Relaxed structures: Fm-3m Pt(100) on Fm-3m Co2FeAl(100)

2 cells of Pt(100) on 1 of Co2FeAl(100), with [010] along [011]; the film is strained by +1.4% and +1.4% in the plane and −2.3% along its normal. The learned potential PET-MAD placed the film on the substrate, for up to three pairs of terminations. DFT then relaxed up to 6 Å on each side of the interface, with the rest of the substrate held and the rest of the film rigid, and the same atoms of each slab alone.

The interface (Al5Co10Fe5Pt12), relaxed in r2SCAN+rVV10:
32
Lattice="3.9907 0 0 0 3.9907 0 0 0 38.4" pbc="T T F"
Co 1.995 0 7.193
Co 0 1.995 7.193
Fe 0 0 8.604
Al 1.995 1.995 8.604
Co 1.995 0 10.015
Co 0 1.995 10.015
Al 0 0 11.426
Fe 1.995 1.995 11.426
Co 1.995 0 12.837
Co 0 1.995 12.837
Fe 0 0 14.248
Al 1.995 1.995 14.248
Co 1.995 0 15.676
Co 0 1.995 15.676
Al 0 0 17.074
Fe 1.995 1.996 17.08
Co 1.995 0.001 18.54
Co 3.99 1.996 18.54
Fe 0 0.001 19.873
Al 1.995 1.996 19.987
Pt 1.995 0.001 21.543
Pt 3.99 1.996 21.543
Pt 3.99 0.001 23.571
Pt 1.995 1.997 23.589
Pt 1.995 0.001 25.496
Pt 3.99 1.997 25.496
Pt 3.99 0.001 27.377
Pt 1.995 1.997 27.377
Pt 1.996 0.001 29.292
Pt 0.001 1.996 29.292
Pt 0.001 0.002 31.16
Pt 1.996 1.997 31.16

The strained slab of Fm-3m Pt(100) alone (Pt12), relaxed in r2SCAN+rVV10:
12
Lattice="3.9907 0 0 0 3.9907 0 0 0 23.04" pbc="T T F"
Pt 1.996 0.004 6.838
Pt 0.001 2 6.838
Pt 0 0.005 8.682
Pt 1.996 2 8.682
Pt 1.995 0.005 10.571
Pt 0 2 10.571
Pt 0 0.005 12.476
Pt 1.995 2 12.476
Pt 1.996 0.004 14.392
Pt 0.001 2 14.392
Pt 0.001 0.005 16.26
Pt 1.996 2 16.26

The interface (Al5Co10Fe5Pt12), relaxed in r2SCAN+rVV10:
32
Lattice="3.9907 0 0 0 3.9907 0 0 0 38.4" pbc="T T F"
Al 0 0 7.247
Fe 1.995 1.995 7.247
Co 1.995 0 8.658
Co 0 1.995 8.658
Fe 0 0 10.069
Al 1.995 1.995 10.069
Co 1.995 0 11.48
Co 0 1.995 11.48
Al 0 0 12.891
Fe 1.995 1.995 12.891
Co 1.995 0 14.302
Co 0 1.995 14.302
Fe 0 0 15.71
Al 1.995 1.996 15.705
Co 1.996 0.001 17.129
Co 0 1.996 17.129
Al 0 0.001 18.519
Fe 1.996 1.996 18.542
Co 1.996 0.001 19.967
Co 0.001 1.996 19.967
Pt 0.001 0.001 21.598
Pt 1.996 1.997 21.6
Pt 1.996 0.002 23.562
Pt 0.001 1.997 23.562
Pt 0.001 0.002 25.481
Pt 1.997 1.998 25.481
Pt 1.997 0.002 27.378
Pt 0.002 1.998 27.378
Pt 0.003 0.002 29.293
Pt 1.998 1.997 29.293
Pt 1.998 0.003 31.161
Pt 0.003 1.998 31.161
